Relaxed crystal structures

BaIrIn2 (Cmcm), relaxed in PBE:
{"group": "Cmcm", "cell": {"a": 4.452, "b": 11.625, "c": 8.244}, "sites": [["Ba", "4c", 0, 0.0541, 0.25], ["Ir", "4c", 0, 0.7809, 0.25], ["In", "8f", 0, 0.3363, 0.055]]}

YbPtIn2 (Cmcm), relaxed in PBE:
{"group": "Cmcm", "cell": {"a": 4.393, "b": 10.443, "c": 8.003}, "sites": [["Yb", "4c", 0, 0.0676, 0.25], ["Pt", "4c", 0, 0.7798, 0.25], ["In", "8f", 0, 0.3581, 0.0512]]}

YbPtGa2 (Cmcm), relaxed in PBE:
{"group": "Cmcm", "cell": {"a": 4.337, "b": 10.156, "c": 6.885}, "sites": [["Yb", "4c", 0, 0.0799, 0.25], ["Pt", "4c", 0, 0.7928, 0.25], ["Ga", "8f", 0, 0.3655, 0.0535]]}

Hf3Pt (Cmcm), relaxed in PBE:
{"group": "Cmcm", "cell": {"a": 3.293, "b": 11.1, "c": 9.137}, "sites": [["Hf", "4c", 0, 0.0658, 0.25], ["Pt", "4c", 0, 0.7698, 0.25], ["Hf", "8f", 0, 0.3698, 0.0452]]}

TaRe2B (Cmcm), relaxed in PBE:
{"group": "Cmcm", "cell": {"a": 3.086, "b": 9.447, "c": 7.271}, "sites": [["Ta", "4c", 0, 0.0655, 0.25], ["B", "4c", 0, 0.7692, 0.25], ["Re", "8f", 0, 0.3574, 0.0537]]}

TaOs2B (Cmcm), relaxed in PBE:
{"group": "Cmcm", "cell": {"a": 2.983, "b": 9.449, "c": 7.362}, "sites": [["Ta", "4c", 0, 0.0695, 0.25], ["B", "4c", 0, 0.7753, 0.25], ["Os", "8f", 0, 0.3626, 0.0562]]}

WRe2B (Cmcm), relaxed in PBE:
{"group": "Cmcm", "cell": {"a": 2.996, "b": 9.321, "c": 7.32}, "sites": [["W", "4c", 0, 0.0716, 0.25], ["B", "4c", 0, 0.7618, 0.25], ["Re", "8f", 0, 0.3619, 0.0576]]}

TaRe5B2 (Amm2), no spin, relaxed in PBE:
{"group": "Amm2", "cell": {"a": 7.305, "b": 3.013, "c": 9.348}, "sites": [["Ta", "2a", 0, 0, 0.069], ["Re", "2b", 0.5, 0, 0.9277], ["B", "2a", 0, 0, 0.7683], ["B", "2b", 0.5, 0, 0.2419], ["Re", "4c", 0.1955, 0, 0.3605], ["Re", "4c", 0.3085, 0, 0.638]]}

W2IrB (Cmcm), relaxed in PBE:
{"group": "Cmcm", "cell": {"a": 2.823, "b": 9.886, "c": 7.468}, "sites": [["Ir", "4c", 0, 0.0739, 0.25], ["B", "4c", 0, 0.7458, 0.25], ["W", "8f", 0, 0.3709, 0.0647]]}

LuPtAl2 (Cmcm), relaxed in PBE:
{"group": "Cmcm", "cell": {"a": 4.235, "b": 10.062, "c": 6.938}, "sites": [["Lu", "4c", 0, 0.0717, 0.25], ["Pt", "4c", 0, 0.7888, 0.25], ["Al", "8f", 0, 0.3585, 0.0523]]}

LuPtGa2 (Cmcm), no spin, relaxed in PBE:
{"group": "Cmcm", "cell": {"a": 4.339, "b": 10.029, "c": 6.673}, "sites": [["Lu", "4c", 0, 0.0849, 0.25], ["Pt", "4c", 0, 0.7966, 0.25], ["Ga", "8f", 0, 0.3708, 0.0511]]}
